Relaxed surfaces of Cu37Ga9Si6 (P3)

Miller indices refer to the conventional cell with roughly a = 7.0 Å, c = 14.9 Å. A slab's termination, or an adsorbate's site, needn't be the most stable one. Unless it was free, the lattice is the bulk crystal's, which may come from another functional.

A (10-10) slab (74 Cu, 18 Ga and 12 Si atoms), relaxed in r2SCAN with the first 36 atoms held:
104
Lattice="7.0376 0 0 0 14.9758 0 0 0 24.505" pbc="T T F"
Cu 2.278 1.585 10.997
Ga 2.333 4.123 11.006
Cu 2.214 6.6 11.028
Cu 2.285 9.09 10.997
Ga 2.339 11.639 11.021
Cu 2.236 14.096 11.048
Cu 0 0.308 11.175
Ga 0 2.774 11.175
Cu 0 5.272 11.175
Cu 4.549 5.365 11.182
Cu 0 7.807 11.175
Si 4.621 7.837 11.241
Ga 0 10.31 11.175
Cu 0 12.796 11.175
Cu 4.556 12.851 11.2
Si 4.602 0.293 11.275
Cu 4.581 2.766 11.334
Cu 4.577 10.28 11.34
Si 1.305 0.293 13.234
Cu 3.519 1.456 13.206
Cu 6.052 1.585 13.236
Cu 1.367 2.766 13.222
Cu 3.519 3.987 13.206
Ga 3.519 6.412 13.206
Cu 6.058 6.6 13.165
Si 1.266 7.837 13.234
Cu 3.519 8.944 13.206
Cu 6.049 9.09 13.242
Cu 1.374 10.28 13.223
Cu 3.519 11.556 13.206
Cu 3.519 14.006 13.206
Cu 6.029 14.096 13.174
Ga 6.017 4.123 13.279
Cu 1.251 5.365 13.326
Ga 6.001 11.639 13.277
Cu 1.262 12.851 13.311
Ga 0.029 6.41 6.632
Si 4.793 0.295 7.148
Cu 4.82 2.751 7.128
Cu 7.036 4.008 7.055
Cu 6.948 8.851 7.137
Cu 4.817 10.247 7.126
Cu 7.032 11.464 7.089
Ga 2.563 11.573 7.133
Cu 6.96 1.455 7.16
Ga 2.591 4.085 7.164
Cu 4.794 5.38 7.173
Cu 2.547 6.552 7.221
Si 4.704 7.827 7.151
Cu 4.765 12.835 7.196
Cu 6.987 13.968 7.188
Cu 2.561 1.564 7.303
Cu 2.528 9.048 7.309
Cu 2.569 14.035 7.288
Si 1.134 0.264 8.934
Cu 1.065 2.776 8.937
Cu 1.181 5.328 9.002
Si 1.127 7.738 8.951
Cu 1.046 10.22 8.951
Cu 1.19 12.781 9.004
Cu 3.544 0.287 9.214
Cu 3.525 2.941 9.19
Ga 5.735 4.151 9.18
Cu 5.879 6.627 9.244
Cu 3.529 7.7 9.221
Cu 3.496 10.436 9.182
Ga 5.709 11.635 9.187
Cu 5.727 1.594 9.341
Cu 5.706 9.084 9.321
Cu 5.78 14.102 9.347
Cu 4.572 2.783 15.105
Cu 4.77 5.361 15.081
Cu 4.573 10.277 15.089
Cu 4.721 12.84 15.066
Si 4.624 0.314 15.17
Cu 7.021 0.288 15.156
Cu 7.014 7.749 15.173
Cu 7.036 10.492 15.249
Cu 2.214 1.565 15.31
Cu 0.001 3.004 15.257
Si 4.62 7.842 15.275
Cu 2.213 9.052 15.326
Ga 2.301 4.07 15.412
Cu 2.288 6.594 15.425
Ga 2.306 11.563 15.382
Cu 2.302 14.081 15.375
Cu 5.839 1.592 17.021
Cu 5.783 14.089 17.046
Cu 0.986 5.353 17.144
Cu 5.788 6.601 17.088
Cu 5.851 9.092 17.056
Cu 0.973 12.841 17.09
Ga 5.886 4.133 17.217
Cu 3.572 5.285 17.248
Ga 5.868 11.627 17.185
Cu 3.551 12.784 17.238
Si 0.982 0.268 17.288
Cu 3.415 0.399 17.257
Si 0.949 7.768 17.338
Cu 3.367 7.877 17.321
Cu 1.169 2.671 17.371
Cu 1.172 10.176 17.361
Ga 3.663 2.816 17.69
Ga 3.658 10.311 17.685

A (0001) slab (37 Cu, 9 Ga and 6 Si atoms), relaxed in r2SCAN with the first 17 atoms held:
52
Lattice="7.0376 0 0 -3.5188 6.0948 0 0 0 28.0698" pbc="T T F"
Cu 3.519 2.032 12.215
Ga -1.037 1.961 12.298
Ga 2.339 4.216 12.298
Ga -1.302 6.013 12.298
Cu 4.738 0.13 13.51
Cu 1.262 1.927 13.51
Cu 4.556 4.038 13.51
Cu 0 4.063 13.455
Cu 3.519 2.032 14.664
Cu -1.009 2.064 14.755
Cu 2.236 4.189 14.755
Cu -1.227 5.937 14.755
Cu 0 0 15.889
Si 4.65 0.128 15.927
Si 1.305 2.004 15.927
Si 4.602 3.963 15.927
Cu 0 4.063 15.943
Ga 3.519 2.032 6.702
Cu 2.336 0.025 7.488
Cu 5.848 2.011 7.488
Cu 2.372 4.059 7.488
Cu 0 4.063 8.222
Si 4.651 0.071 8.326
Si 1.255 2.032 8.326
Si 4.651 3.992 8.326
Cu 0 0 8.436
Cu 3.519 2.032 9.481
Cu -0.97 2.015 9.838
Cu 2.259 4.247 9.838
Cu -1.289 5.928 9.838
Cu 4.595 0.202 10.872
Cu 1.397 2.015 10.872
Cu 4.565 3.878 10.872
Ga 0 4.063 10.908
Cu 0 0 11.164
Cu 3.519 2.032 17.111
Cu -0.981 2.02 17.271
Cu 2.26 4.235 17.271
Cu -1.279 5.934 17.271
Cu 4.704 0.186 18.293
Cu 1.328 1.929 18.293
Cu 4.525 3.981 18.293
Ga 0 4.063 18.454
Cu 0 0 19.352
Cu 3.519 2.032 19.662
Ga -1.131 2.075 19.995
Ga 2.287 4.078 19.995
Ga -1.156 6.036 19.995
Cu 4.748 0.05 20.694
Cu 1.188 1.958 20.694
Cu 4.621 4.087 20.694
Cu 0 4.063 20.978

A (10-11) slab (74 Cu, 18 Ga and 12 Si atoms), relaxed in r2SCAN with the first 46 atoms held:
104
Lattice="7.0376 0 0 3.5188 16.1685 0 0 0 27.4048" pbc="T T F"
Cu 5.81 10.699 11.432
Ga 9.535 16.13 11.358
Si 8.169 11.893 11.609
Ga 7.038 6.486 11.74
Cu 3.519 11.81 11.713
Cu 1.251 1.095 11.869
Cu 4.577 6.396 11.883
Ga 2.339 7.775 12.1
Ga 3.519 2.109 12.152
Cu 6.058 2.3 12.185
Cu 5.745 12.986 12.352
Cu 8.128 14.202 12.497
Si 1.266 3.419 12.715
Cu 4.556 8.83 12.721
Cu 7.038 8.789 12.677
Cu 3.519 14.311 12.731
Cu 3.519 4.455 13.107
Cu 2.236 10.041 13.051
Cu 6.049 4.577 13.195
Ga 5.725 15.356 13.259
Cu 4.757 0.423 13.522
Cu 1.374 5.687 13.626
Cu 7.038 11.094 13.615
Si 4.602 11.041 13.703
Cu 9.315 12.343 13.932
Cu 3.519 6.875 14.092
Ga 6.001 6.925 14.189
Cu 2.285 1.448 14.279
Cu 7.038 2.539 14.521
Si 4.669 2.699 14.484
Ga 7.038 13.377 14.545
Cu 8.3 8.034 14.677
Cu 4.581 13.309 14.69
Ga 9.371 14.69 14.897
Cu 3.519 9.143 15.015
Cu 6.029 9.239 15.019
Cu 2.223 3.771 15.175
Cu 4.606 4.996 15.324
Si 8.343 10.303 15.517
Cu 7.038 15.691 15.487
Cu 4.549 15.775 15.529
Cu 7.038 5.119 15.571
Cu 5.732 0.808 15.851
Cu 3.519 11.391 15.93
Cu 6.052 11.499 16.006
Ga 2.217 6.155 16.081
Si 4.817 5.765 7.386
Cu 6.955 6.683 7.658
Cu 2.665 6.63 7.882
Cu 4.839 8.032 8.019
Cu 1.239 2.761 8.226
Cu 7.073 9.145 8.374
Ga 2.557 9.19 8.417
Cu 5.991 3.908 8.547
Cu 3.495 4.328 8.669
Si 1.161 4.999 8.793
Cu 4.75 10.345 9.035
Ga 2.13 0.747 9.325
Cu 7.003 11.398 9.414
Cu 2.535 11.445 9.481
Cu 5.657 6.091 9.695
Cu 8.16 7.328 9.699
Cu 6.85 1.73 9.833
Cu 4.409 2.026 9.794
Si 4.782 12.614 9.862
Cu 3.564 7.579 10.034
Cu 6.973 13.659 10.3
Cu 2.211 3.12 10.408
Ga 5.816 8.509 10.404
Cu 9.592 13.727 10.5
Cu 8.269 9.641 10.668
Cu 4.808 14.921 10.67
Cu 7.044 4.146 10.801
Si 4.627 4.193 10.832
Cu 2.317 5.473 11.034
Cu 7.079 16.022 11.069
Cu 4.707 7.337 16.308
Cu 8.431 12.633 16.41
Cu 3.541 1.943 16.466
Si 1.073 1.934 16.597
Cu 5.876 3.135 16.752
Cu 3.569 13.869 16.976
Cu 2.298 8.343 17.058
Ga 6.043 13.859 17.207
Cu 7.019 9.485 17.254
Si 4.613 9.568 17.301
Cu 1.131 4.162 17.48
Cu 8.311 14.958 17.491
Cu 2.32 0.098 17.562
Ga 3.612 4.05 17.748
Ga 5.84 5.418 17.81
Cu 9.247 10.622 17.764
Ga 6.864 0.019 17.974
Cu 4.64 11.923 18.077
Cu 7.966 6.569 18.201
Cu 3.506 6.459 18.295
Cu 7.092 11.985 18.412
Cu 5.725 7.753 18.603
Ga 9.344 12.922 18.869
Si 7.98 8.654 19.258
Cu 3.367 8.861 19.271
Cu 5.915 10.08 19.427
Cu 8.452 10.754 20.057
Ga 3.837 11.102 20.231

A (01-11) slab (74 Cu, 18 Ga and 12 Si atoms), relaxed in r2SCAN with the first 41 atoms held:
104
Lattice="7.0376 0 0 -3.5188 16.1685 0 0 0 26.2071" pbc="T T F"
Si 4.824 1.813 10.845
Cu -2.461 12.648 10.971
Cu 2.285 11.416 11.102
Cu 2.51 0.705 11.232
Cu 0 0.633 11.295
Ga -1.312 6.152 11.345
Cu 1.09 4.793 11.606
Cu 3.519 5.035 11.697
Cu 0 10.294 11.75
Si 4.621 10.347 11.801
Cu 1.262 15.772 11.828
Cu 2.214 9.121 12.069
Cu 3.519 14.533 12.219
Ga -1.037 14.636 12.253
Cu 5.745 3.822 12.351
Si 1.131 2.52 12.582
Cu 3.519 2.534 12.715
Cu 0 7.947 12.706
Cu 4.549 8.036 12.678
Cu 1.374 13.357 12.715
Ga 2.333 6.818 12.983
Cu 3.519 12.113 13.204
Cu -0.989 12.262 13.182
Cu 5.81 1.542 13.29
Cu 1.219 0.28 13.492
Ga 0 5.633 13.647
Si 1.266 11.098 13.646
Cu 4.581 5.685 13.799
Cu 2.278 4.465 13.931
Cu -0.98 9.927 14.049
Ga 2.217 15.406 14.145
Ga 3.519 9.768 14.158
Cu -2.432 14.048 14.412
Cu 0 14.309 14.503
Cu 0 3.349 14.577
Si 4.602 3.372 14.676
Cu 1.251 8.844 14.663
Cu 2.236 2.201 14.908
Cu 3.519 7.522 15.072
Ga -1.021 7.675 15.089
Cu 2.223 13.068 15.161
Cu -2.03 10.957 7.422
Ga 3.767 3.368 7.819
Cu 0.051 9.535 7.889
Ga 0.027 7.119 7.995
Si 4.776 8.708 8.053
Cu 2.742 10.061 8.062
Cu 1.384 3.164 8.351
Ga -1.293 13.14 8.398
Cu 5.84 2.273 8.511
Cu 2.479 7.642 8.451
Cu 0.991 11.657 8.806
Cu 3.469 12.253 8.793
Cu 3.364 1.179 8.909
Si 0.911 1.006 9.02
Cu 4.744 6.523 9.021
Ga 2.528 5.296 9.242
Cu 0.002 5.101 9.284
Cu 2.159 16.166 9.347
Cu -1.35 10.723 9.683
Cu -0.033 14.95 9.683
Cu -2.519 14.933 9.761
Cu 4.887 4.141 9.919
Si 1.297 9.392 9.861
Ga 2.248 13.849 10.118
Cu 3.71 8.886 10.199
Cu -0.934 8.381 10.34
Cu 0.038 2.913 10.457
Cu 2.59 3.046 10.52
Cu 1.283 7.098 10.654
Ga -0.033 12.653 10.759
Cu 4.524 1.005 15.431
Si -2.384 11.834 15.442
Cu -0.02 12.002 15.422
Cu 0.016 0.829 15.562
Cu 1.333 6.427 15.574
Ga -1.209 16.046 15.753
Cu 2.08 10.714 15.931
Cu -1.009 5.24 15.98
Cu 3.557 5.183 15.972
Si 1.324 4.167 16.508
Cu 4.355 9.627 16.53
Cu 6.009 2.808 16.671
Cu 0.816 14.935 16.733
Cu 3.532 2.889 16.771
Cu -1.523 13.703 16.828
Ga 2.164 8.361 17.184
Cu 4.667 7.165 17.287
Si 1.121 12.677 17.432
Cu 1.155 1.966 17.528
Cu -1.047 11.367 17.544
Cu 3.486 11.911 17.474
Cu 2.987 14.256 17.558
Cu 0.059 6.73 17.708
Ga 5.806 0.549 17.825
Cu 2.413 6.034 17.928
Cu 3.348 0.815 17.978
Ga -0.76 8.976 17.957
Cu 1.185 10.44 18.107
Ga -2.303 15.74 18.146
Si 4.634 4.994 18.262
Cu -0.084 4.333 18.371
Cu 2.485 3.75 18.691
Cu 4.87 2.71 18.811
